Relaxed structures: F-43m CdS(110) on F-43m BeS(110)

2 cells of CdS(110) on 3 of BeS(110), with [001] along [1-1-2]; the film is strained by +1.6% and +1.6% in the plane and −1.7% along its normal. The learned potential PET-MAD placed the film on the substrate, for up to three pairs of terminations. DFT then relaxed up to 6 Å on each side of the interface, with the rest of the substrate held and the rest of the film rigid, and the same atoms of each slab alone.

The interface (33 Be, 22 Cd and 55 S atoms), relaxed in r2SCAN+rVV10:
110
Lattice="3.4399 4.8647 0 -6.8798 4.8647 0 0 0 53.76" pbc="T T F"
S -1.722 3.59 7.108
S 1.717 3.59 7.108
S -1.722 8.455 7.108
Be -3.442 4.526 7.6
Be -0.002 4.526 7.6
Be -3.442 9.39 7.6
S 0.002 1.22 8.916
Be -1.718 2.434 8.858
Be 1.722 2.434 8.858
S -3.438 6.085 8.916
S 0.002 6.085 8.916
Be -1.718 7.299 8.858
S -1.719 3.641 10.614
S 1.72 3.641 10.614
Be -3.439 4.861 10.645
Be 0.001 4.861 10.645
S -1.719 8.506 10.614
Be -3.439 9.726 10.645
S 0 1.216 12.338
Be -1.72 2.432 12.338
Be 1.72 2.432 12.338
S -3.44 6.081 12.338
S 0 6.081 12.338
Be -1.72 7.297 12.338
Be 0 0 14.058
S -5.16 3.649 14.058
S -1.72 3.648 14.058
S 1.72 3.648 14.058
Be -3.44 4.865 14.058
Be 0 4.865 14.058
S 0 1.216 15.778
Be -1.72 2.432 15.778
Be 1.72 2.432 15.778
S -3.44 6.081 15.778
S 0 6.081 15.778
Be -1.72 7.297 15.778
Be 0 0 17.498
S -5.16 3.648 17.498
S -1.72 3.648 17.498
S 1.72 3.648 17.498
Be -3.44 4.865 17.498
Be 0 4.865 17.498
S 0 1.216 19.218
Be -1.72 2.432 19.218
Be 1.72 2.432 19.218
S -3.44 6.081 19.218
S 0 6.081 19.218
Be -1.72 7.297 19.218
S -1.729 3.627 20.944
S -5.148 3.653 20.942
S 1.719 3.66 20.891
Be -3.414 4.858 20.933
Be -3.439 9.724 20.891
Be -0.024 4.869 20.976
Be -5.097 7.243 22.54
S -0.003 1.278 22.582
S -3.39 6.084 22.647
Be -1.816 2.448 22.713
Be -1.675 7.296 22.668
S -0.033 6.025 22.764
Be -3.421 9.472 23.839
S 1.763 3.617 24.169
S -5.12 3.74 24.392
Be -3.391 4.931 24.409
S -1.831 3.539 24.453
Be -0.058 4.583 24.488
S -3.45 6.159 26.273
Cd -1.098 7.043 26.43
Cd 2.544 3.663 26.629
S 0.224 4.886 26.573
Cd -0.954 3.1 27.936
S -0.004 0.631 28.155
S -3.428 3.088 28.462
Cd -4.379 5.391 28.503
S -0.032 4.149 30.212
Cd 2.496 4.342 30.264
S -3.427 6.806 30.34
Cd -0.878 6.52 30.359
S -0.004 0.62 32.317
Cd -0.887 3.018 32.318
S -3.444 3.052 32.317
Cd -4.326 5.451 32.318
Cd 2.553 4.235 34.355
S -0.004 4.268 34.355
S -3.444 6.701 34.355
Cd -0.887 6.667 34.355
S -0.004 0.62 36.392
Cd -0.887 3.018 36.392
S -3.444 3.052 36.392
Cd -4.326 5.451 36.392
Cd 2.553 4.235 38.43
S -0.004 4.268 38.429
S -3.444 6.701 38.429
Cd -0.887 6.667 38.43
S -0.004 0.62 40.467
Cd -0.887 3.018 40.467
S -3.444 3.052 40.467
Cd -4.326 5.451 40.467
Cd 2.532 4.197 42.444
Cd -0.908 6.629 42.444
S -0.023 4.232 42.532
S -3.463 6.664 42.532
S -0.018 0.593 44.491
S -3.458 3.025 44.491
Cd -0.909 2.981 44.636
Cd -4.349 5.414 44.636
Cd 2.3 3.864 46.057
Cd -1.14 6.296 46.057
S -0.067 4.164 46.681
S -3.507 6.597 46.681

The strained slab of F-43m CdS(110) alone (22 Cd and 22 S atoms), relaxed in r2SCAN+rVV10:
44
Lattice="3.4399 4.8647 0 -6.8798 4.8647 0 0 0 33.6" pbc="T T F"
S -0.068 4.173 6.513
S -3.506 6.605 6.514
Cd 2.299 3.869 7.136
Cd -1.14 6.302 7.137
Cd -0.91 2.985 8.558
Cd -4.35 5.418 8.56
S -0.021 0.599 8.703
S -3.458 3.029 8.705
S -0.023 4.234 10.662
Cd 2.532 4.197 10.746
Cd -0.908 6.628 10.747
S -3.462 6.666 10.662
S 0.004 0.616 12.723
S -3.436 3.048 12.723
Cd -0.879 3.014 12.724
Cd -4.319 5.447 12.724
Cd 2.561 4.231 14.761
S 0.004 4.264 14.761
S -3.436 6.697 14.761
Cd -0.879 6.663 14.761
S 0.004 0.616 16.798
S -3.436 3.048 16.798
Cd -0.879 3.014 16.799
Cd -4.319 5.447 16.799
Cd 2.561 4.231 18.836
S 0.004 4.264 18.835
S -3.436 6.697 18.835
Cd -0.879 6.663 18.836
S 0.004 0.616 20.873
S -3.436 3.048 20.873
Cd -0.879 3.014 20.873
Cd -4.319 5.447 20.873
S -0.016 4.228 22.938
Cd 2.54 4.192 22.85
Cd -0.9 6.625 22.85
S -3.456 6.66 22.938
S -0.01 0.589 24.897
S -3.45 3.021 24.897
Cd -0.901 2.977 25.043
Cd -4.341 5.41 25.043
Cd 2.308 3.86 26.463
Cd -1.132 6.292 26.463
S -0.059 4.16 27.087
S -3.499 6.593 27.087
